Relaxed surfaces of Hf6Pd16Al7 (Fm-3m)

Miller indices refer to the conventional cell with roughly a = 12.3 Å. A slab's termination, or an adsorbate's site, needn't be the most stable one. Unless it was free, the lattice is the bulk crystal's, which may come from another functional.

A (110) slab (21 Al, 18 Hf and 48 Pd atoms), relaxed in r2SCAN with the first 29 atoms held:
87
Lattice="8.6716 0 0 0 12.2635 0 0 0 26.4718" pbc="T T F"
Pd 4.336 4.152 11.836
Pd 4.336 8.112 11.836
Hf 1.742 0 12.042
Hf 6.93 0 12.042
Pd 0 4.691 12.338
Pd 0 7.572 12.338
Al 2.168 3.066 12.468
Al 6.504 3.066 12.468
Al 2.168 9.198 12.468
Al 6.504 9.198 12.468
Pd 4.336 1.441 12.599
Pd 4.336 10.823 12.599
Hf 2.594 6.132 12.894
Hf 6.078 6.132 12.894
Pd 0 1.98 13.1
Pd 0 10.284 13.1
Al 0 0 14.636
Al 4.336 0 14.636
Pd 2.298 1.441 14.636
Pd 6.373 1.441 14.636
Hf 4.336 3.668 14.636
Pd 1.536 4.152 14.636
Pd 7.136 4.152 14.636
Al 0 6.132 14.636
Pd 1.536 8.112 14.636
Pd 7.136 8.112 14.636
Hf 4.336 8.595 14.636
Pd 2.298 10.823 14.636
Pd 6.373 10.823 14.636
Pd 0 1.727 7.594
Pd 0 10.537 7.594
Pd 4.336 1.4 8.059
Al 2.167 3.058 8.056
Al 6.505 3.058 8.056
Hf 2.385 6.132 8.05
Hf 6.286 6.132 8.05
Al 2.167 9.206 8.056
Al 6.505 9.206 8.056
Pd 4.336 10.864 8.059
Pd 0 4.538 8.209
Pd 0 7.726 8.209
Pd 4.336 4.226 8.601
Pd 4.336 8.037 8.601
Hf 1.797 0 8.703
Hf 6.875 0 8.703
Al 0 6.132 10.2
Al 4.336 0 10.323
Pd 2.797 2 10.296
Pd 5.874 2 10.296
Hf 0 2.464 10.286
Pd 2.045 4.682 10.304
Pd 6.627 4.682 10.304
Al 4.336 6.132 10.327
Pd 2.045 7.581 10.304
Pd 6.627 7.581 10.304
Hf 0 9.8 10.286
Pd 2.797 10.263 10.296
Pd 5.874 10.263 10.296
Pd 0 1.975 16.219
Pd 0 10.288 16.219
Hf 2.616 6.132 16.389
Hf 6.056 6.132 16.389
Pd 4.336 1.443 16.7
Pd 4.336 10.821 16.7
Al 2.202 3.079 16.784
Al 6.47 3.079 16.784
Al 2.202 9.184 16.784
Al 6.47 9.184 16.784
Pd 0 4.726 16.914
Pd 0 7.538 16.914
Hf 1.851 0 17.132
Hf 6.82 0 17.132
Pd 4.336 4.126 17.485
Pd 4.336 8.137 17.485
Hf 0 2.731 18.793
Hf 0 9.533 18.793
Al 4.336 0 18.889
Pd 2.043 4.726 18.869
Pd 6.629 4.726 18.869
Pd 2.043 7.537 18.869
Pd 6.629 7.537 18.869
Pd 2.628 1.932 18.95
Pd 6.043 1.932 18.95
Al 4.336 6.132 19.038
Pd 2.628 10.332 18.95
Pd 6.043 10.332 18.95
Al 0 6.132 19.074

A (111) slab (14 Al, 12 Hf and 32 Pd atoms), relaxed in r2SCAN with the first 22 atoms held:
58
Lattice="8.6716 0 0 -4.3358 7.5099 0 0 0 27.8746" pbc="T T F"
Al 4.336 0 11.872
Al -2.168 3.755 11.872
Al 2.168 3.755 11.872
Pd 4.336 2.503 12.917
Pd 0 3.233 13.015
Pd -1.536 5.893 13.015
Pd 1.536 5.893 13.015
Hf 1.742 1.006 13.294
Hf 6.93 1.006 13.294
Hf 4.336 5.498 13.294
Pd 4.336 0.151 14.58
Pd 2.298 3.68 14.58
Pd 6.373 3.68 14.58
Pd 0 0 15.301
Al 0 2.503 15.412
Al 4.336 2.503 15.412
Al -2.168 6.258 15.412
Al 2.168 6.258 15.412
Pd 0 5.007 15.523
Pd 2.298 1.327 16.244
Pd 6.373 1.327 16.244
Pd 4.336 4.856 16.244
Pd 0 2.573 7.746
Pd -2.107 6.223 7.746
Pd 2.107 6.223 7.746
Al 2.195 1.267 8.257
Al 6.476 1.267 8.257
Pd 4.336 2.503 8.264
Al 0 5.007 8.316
Al 4.336 4.975 8.257
Pd 0 0 8.508
Pd -2.05 3.823 9.179
Pd 2.05 3.823 9.179
Pd 0 7.373 9.179
Hf 0 2.053 10.437
Hf -2.558 6.483 10.437
Hf 2.558 6.483 10.437
Pd 2.786 1.608 10.713
Pd 5.886 1.608 10.713
Pd 4.336 4.293 10.713
Pd 0 5.007 10.826
Hf -1.78 3.979 17.462
Hf 1.78 3.979 17.462
Hf 0 7.062 17.462
Pd 0 1.76 17.812
Pd -2.812 6.63 17.812
Pd 2.812 6.63 17.812
Pd 4.336 2.503 17.98
Al 2.173 1.255 19.002
Al 6.498 1.255 19.002
Al 4.336 5 19.002
Pd 0 0 20.053
Pd 4.336 0.63 20.15
Hf 0 3.146 20.105
Pd 2.714 3.44 20.15
Pd 5.958 3.44 20.15
Hf -1.611 5.937 20.105
Hf 1.611 5.937 20.105

A (100) slab (14 Al, 12 Hf and 32 Pd atoms), relaxed in r2SCAN with the first 22 atoms held:
58
Lattice="8.6716 0 0 0 8.6716 0 0 0 26.6611" pbc="T T F"
Pd 4.336 2.298 12.007
Pd 2.298 4.336 12.007
Pd 6.373 4.336 12.007
Pd 4.336 6.373 12.007
Pd 2.8 0 12.546
Pd 5.871 0 12.546
Pd 0 2.8 12.546
Pd 0 5.871 12.546
Hf 0 0 13.029
Al 2.168 2.168 13.632
Al 6.504 2.168 13.632
Al 2.168 6.504 13.632
Al 6.504 6.504 13.632
Hf 4.336 4.336 14.234
Pd 4.336 1.536 14.718
Pd 1.536 4.336 14.718
Pd 7.136 4.336 14.718
Pd 4.336 7.136 14.718
Pd 2.037 0 15.257
Pd 6.634 0 15.257
Pd 0 2.037 15.257
Pd 0 6.634 15.257
Al 2.259 2.259 7.719
Al 6.412 2.259 7.719
Al 2.259 6.412 7.719
Al 6.412 6.412 7.719
Hf 0 0 8.397
Pd 2.756 0 8.533
Pd 5.915 0 8.533
Pd 0 2.756 8.533
Pd 0 5.915 8.533
Pd 4.336 2.261 9.132
Pd 2.261 4.336 9.132
Pd 6.41 4.336 9.132
Pd 4.336 6.41 9.132
Al 4.336 0 10.532
Al 0 4.336 10.532
Al 4.336 4.336 10.527
Hf 1.744 1.744 10.63
Hf 6.928 1.744 10.63
Hf 1.744 6.928 10.63
Hf 6.928 6.928 10.63
Al 4.336 0 16.713
Hf 2.53 2.53 16.687
Hf 6.142 2.53 16.687
Al 0 4.336 16.713
Hf 2.53 6.142 16.687
Hf 6.142 6.142 16.687
Al 0 0 16.807
Pd 2.161 0 18.087
Pd 6.51 0 18.087
Pd 0 2.161 18.087
Pd 0 6.51 18.087
Pd 4.336 1.711 18.617
Pd 1.711 4.336 18.617
Pd 6.961 4.336 18.617
Pd 4.336 6.961 18.617
Hf 4.336 4.336 18.694

A (331) slab (28 Al, 24 Hf and 64 Pd atoms), relaxed in r2SCAN with the first 47 atoms held:
116
Lattice="8.6716 0 0 4.3358 18.8994 0 0 0 26.62" pbc="T T F"
Pd 4.336 11.996 11.22
Pd 2.298 2.397 11.39
Pd 6.373 2.397 11.39
Hf 6.93 13.526 11.431
Hf 10.414 13.526 11.431
Al 4.336 0.995 11.72
Al 8.672 0.995 11.72
Al 6.504 10.444 11.72
Al 10.84 10.444 11.72
Hf 2.594 7.363 12.009
Hf 6.078 7.363 12.009
Pd 6.634 18.492 12.051
Pd 10.709 18.492 12.051
Pd 8.672 8.892 12.22
Pd 4.336 9.533 12.585
Hf 8.672 16.324 12.562
Pd 5.871 15.853 12.673
Pd 11.472 15.853 12.673
Pd 8.672 3.274 12.761
Pd 8.672 6.088 12.881
Al 2.168 4.476 13.127
Al 6.504 4.476 13.127
Al 4.336 13.926 13.127
Pd 4.336 2.864 13.373
Pd 4.336 5.678 13.493
Pd 2.8 11.999 13.581
Pd 5.871 11.999 13.581
Hf 8.672 11.528 13.692
Pd 4.336 18.319 13.669
Pd 4.336 0.06 14.034
Hf 1.742 1.59 14.245
Hf 6.93 1.59 14.245
Pd 6.634 9.36 14.203
Pd 10.709 9.36 14.203
Al 4.336 7.958 14.534
Al 8.672 7.958 14.534
Al 6.504 17.407 14.534
Al 10.84 17.407 14.534
Hf 6.93 14.325 14.822
Hf 10.414 14.325 14.822
Pd 2.037 6.555 14.864
Pd 6.634 6.555 14.864
Pd 4.336 15.855 15.034
Hf 8.672 4.387 15.375
Pd 8.672 16.495 15.398
Pd 2.8 3.917 15.486
Pd 5.871 3.917 15.486
Al 4.336 0.007 7.677
Pd 6.956 17.058 7.987
Pd 10.388 17.058 7.988
Pd 4.335 4.577 8.147
Hf 4.336 16.296 8.296
Pd 8.671 5.238 8.489
Pd 6.373 14.341 8.681
Pd 10.97 14.341 8.681
Al 4.336 12.906 8.809
Al 2.168 3.415 8.862
Al 6.503 3.415 8.862
Hf 2.651 6.531 8.911
Hf 6.018 6.532 8.912
Al 8.672 12.912 8.853
Pd 4.336 1.94 9.261
Pd 6.394 11.61 9.339
Pd 10.95 11.61 9.339
Hf 1.859 0.396 9.395
Hf 6.814 0.396 9.395
Pd 8.672 2.503 9.647
Pd 7.04 8.897 9.773
Pd 10.303 8.897 9.773
Hf 4.336 9.431 9.846
Pd 8.672 15.214 9.902
Pd 8.672 18.003 10.1
Al 8.671 7.024 10.333
Al 6.537 16.382 10.344
Al 10.807 16.383 10.344
Pd 4.336 14.76 10.592
Pd 4.336 17.599 10.654
Pd 1.532 5.01 10.774
Pd 7.139 5.01 10.774
Pd 8.672 11.319 10.84
Hf 4.336 4.523 10.934
Pd 4.336 10.266 15.555
Pd 4.336 13.103 15.674
Al 4.336 1.983 15.904
Al 6.551 11.446 15.906
Al 10.792 11.447 15.906
Pd 8.671 9.799 16.27
Pd 2.789 0.048 16.383
Pd 5.882 0.048 16.383
Pd 8.672 12.631 16.382
Hf 4.335 18.495 16.508
Pd 4.336 6.492 16.632
Hf 2.449 8.537 16.831
Hf 6.222 8.538 16.831
Pd 8.672 6.894 16.907
Pd 6.389 16.289 17.016
Pd 10.955 16.29 17.017
Al 2.156 5.497 17.406
Al 6.516 5.497 17.406
Al 8.672 14.939 17.432
Hf 1.812 2.383 17.491
Hf 6.859 2.382 17.491
Al 4.336 14.954 17.491
Pd 6.364 13.489 17.565
Pd 10.979 13.489 17.564
Pd 4.335 3.899 17.808
Hf 4.336 11.519 17.909
Pd 8.671 4.294 18.166
Pd 6.912 10.749 18.244
Pd 10.431 10.749 18.244
Pd 8.672 17.284 18.329
Pd 4.336 1.207 18.406
Al 6.513 18.426 18.74
Al 10.83 18.426 18.74
Pd 4.336 17.158 18.802
Pd 8.672 1.051 18.983

A (311) slab (21 Al, 18 Hf and 48 Pd atoms), relaxed in r2SCAN with the first 34 atoms held:
87
Lattice="8.6716 0 0 -4.3358 14.3803 0 0 0 27.2868" pbc="T T F"
Pd 4.336 2.693 11.472
Al 4.336 0 11.795
Al -2.168 7.19 11.795
Al 2.168 7.19 11.795
Pd 0 11.687 12.118
Pd 2.298 4.536 12.34
Pd 6.373 4.536 12.34
Pd 4.336 11.003 12.392
Hf 1.742 1.576 12.537
Hf 6.93 1.576 12.537
Pd 0 6.155 12.507
Pd 4.336 6.379 13.209
Hf 0 8.894 13.264
Al 0 3.922 13.643
Al 4.336 3.922 13.643
Al -2.168 11.112 13.643
Al 2.168 11.112 13.643
Pd -1.536 13.536 13.586
Pd 1.536 13.536 13.586
Pd 2.8 8.688 13.701
Pd 5.871 8.688 13.701
Hf 4.336 13.33 14.023
Pd 4.336 1.465 14.078
Hf -1.742 6.268 14.749
Hf 1.742 6.268 14.749
Pd 0 1.689 14.78
Pd 2.298 3.308 14.946
Pd 6.373 3.308 14.946
Pd 0 11.221 14.895
Pd 4.336 10.537 15.169
Al 2.168 0.654 15.492
Al 6.504 0.654 15.492
Al 4.336 7.844 15.492
Pd 4.336 5.15 15.815
Pd 4.336 9.614 7.642
Pd -2.179 11.165 8.774
Pd 2.179 11.165 8.774
Pd 4.336 12.979 8.957
Hf -2.501 8.3 9.088
Hf 2.501 8.3 9.088
Pd 0 12.966 9.632
Al 0 10.424 9.737
Pd -1.664 5.771 9.795
Pd 1.664 5.771 9.795
Hf 0 1.053 9.93
Al 4.336 10.569 9.929
Pd 2.692 0.801 9.969
Pd 5.979 0.801 9.969
Al 2.263 3.307 10.008
Al 6.408 3.307 10.008
Pd 0 7.976 10.333
Hf 4.336 5.475 10.551
Pd 0 3.477 11.086
Pd 4.336 8.286 11.083
Hf -2.565 12.794 11.059
Hf 2.565 12.794 11.059
Pd -1.966 9.844 11.284
Pd 1.966 9.844 11.284
Pd 0 4.489 16.036
Pd -2.326 12.389 16.02
Pd 2.326 12.389 16.02
Hf -1.742 9.43 16.193
Hf 1.742 9.43 16.193
Pd 0 13.975 16.234
Hf 4.336 2.397 16.701
Pd 4.336 14.261 16.841
Al 2.183 4.564 17.348
Al 6.488 4.564 17.348
Pd 2.79 6.973 17.332
Pd 5.881 6.973 17.332
Al 0 11.704 17.375
Al 4.336 11.789 17.43
Pd 1.655 2.137 17.48
Pd 7.017 2.137 17.48
Hf 0 6.802 17.559
Pd 4.336 9.302 17.764
Hf -1.889 13.969 18.288
Hf 1.889 13.969 18.288
Pd 0 9.436 18.554
Pd -2.226 11.14 18.606
Pd 2.226 11.14 18.606
Pd 0 4.103 18.696
Al -2.268 8.638 19.04
Al 2.268 8.638 19.04
Al 0 1.347 19.15
Pd 4.336 13.254 19.494
Pd 0 12.607 19.661

A (210) slab (28 Al, 24 Hf and 64 Pd atoms), relaxed in r2SCAN with the first 50 atoms held:
116
Lattice="12.2635 0 0 -6.1318 13.7111 0 0 0 27.2542" pbc="T T F"
Al 3.066 0 11.528
Al 9.198 0 11.528
Al 0 6.856 11.528
Al 6.132 6.856 11.528
Hf 0 0.539 11.797
Pd -1.98 5.399 12.013
Pd 1.98 5.399 12.013
Pd -4.691 11.613 12.089
Pd 4.691 11.613 12.089
Pd 4.691 4.675 12.254
Pd 7.572 4.675 12.254
Hf 0 9.867 12.36
Pd -1.98 11.854 12.813
Pd 1.98 11.854 12.813
Hf 2.463 2.742 12.899
Al 6.132 2.742 12.899
Hf 9.8 2.742 12.899
Al -3.066 9.598 12.899
Al 3.066 9.598 12.899
Pd 4.152 7.341 12.984
Pd 8.112 7.341 12.984
Hf 6.132 9.328 13.438
Pd 4.691 0.809 13.543
Pd 7.572 0.809 13.543
Pd -1.441 7.582 13.708
Pd 1.441 7.582 13.708
Pd 1.98 0.086 13.784
Pd 10.284 0.086 13.784
Hf 0 4.946 14
Al 3.066 5.484 14.27
Al 9.198 5.484 14.27
Al 0 12.34 14.27
Al 6.132 12.34 14.27
Hf 6.132 6.023 14.539
Pd 4.691 3.386 14.831
Pd 7.572 3.386 14.831
Pd -4.152 10.883 14.755
Pd 4.152 10.883 14.755
Pd -1.441 10.159 14.997
Pd 1.441 10.159 14.997
Hf 0 1.641 15.102
Al 3.066 1.371 15.641
Al 9.198 1.371 15.641
Pd 1.98 3.628 15.555
Pd 10.284 3.628 15.555
Hf -3.668 8.227 15.641
Al 0 8.227 15.641
Hf 3.668 8.227 15.641
Pd -1.98 12.826 15.727
Pd 1.98 12.826 15.727
Pd -1.789 10.182 7.703
Pd 1.789 10.182 7.703
Pd -4.533 10.189 8.25
Pd 4.533 10.189 8.25
Hf 0 11.997 8.406
Al -3.041 8.184 8.736
Al 3.041 8.184 8.736
Hf 6.132 8.026 8.812
Al 6.132 1.343 8.992
Hf 0 8.757 9.184
Pd -1.988 13.529 9.24
Pd 1.988 13.529 9.24
Pd -1.4 6.155 9.402
Pd 1.4 6.155 9.402
Pd -4.65 12.924 9.602
Pd 4.65 12.924 9.602
Pd 4.211 6.333 9.93
Pd 8.053 6.333 9.93
Hf 6.132 4.333 9.963
Al 3.045 4.105 10.132
Al 9.218 4.105 10.132
Al 6.132 10.976 10.053
Pd 1.81 1.88 10.222
Pd 10.454 1.88 10.222
Hf -2.546 10.944 10.188
Hf 2.546 10.944 10.188
Hf 0 3.875 10.812
Pd 4.611 2.128 10.884
Pd 7.652 2.128 10.884
Pd 4.711 9.032 10.871
Pd 7.553 9.032 10.871
Pd -2.008 8.31 11.049
Pd 2.008 8.31 11.049
Hf 0 13.155 11.347
Hf 6.132 1.183 16.037
Pd -1.425 6.261 16.293
Pd 1.425 6.261 16.293
Pd -4.709 13.056 16.433
Pd 4.709 13.056 16.433
Pd 4.171 5.519 16.61
Pd 8.093 5.519 16.61
Hf 6.132 10.465 16.691
Al 6.132 4.04 17.031
Al 0 4.13 17.045
Al -3.048 10.903 17.057
Al 3.048 10.903 17.057
Hf 0 11.411 17.144
Pd 4.17 2.508 17.537
Pd 8.094 2.508 17.537
Pd 1.396 1.899 17.63
Pd 10.868 1.899 17.63
Hf 6.132 7.217 17.59
Pd -1.487 8.904 17.567
Pd 1.487 8.904 17.567
Al -2.897 6.876 18.195
Al 2.897 6.876 18.195
Hf -2.639 13.651 18.18
Hf 2.639 13.651 18.18
Pd 4.158 9 18.352
Pd 8.105 9 18.352
Al 0 0 18.459
Pd -4.666 11.715 18.905
Pd 4.666 11.715 18.905
Pd -1.721 11.345 19.155
Pd 1.721 11.345 19.155
Al 6.132 9.768 19.6
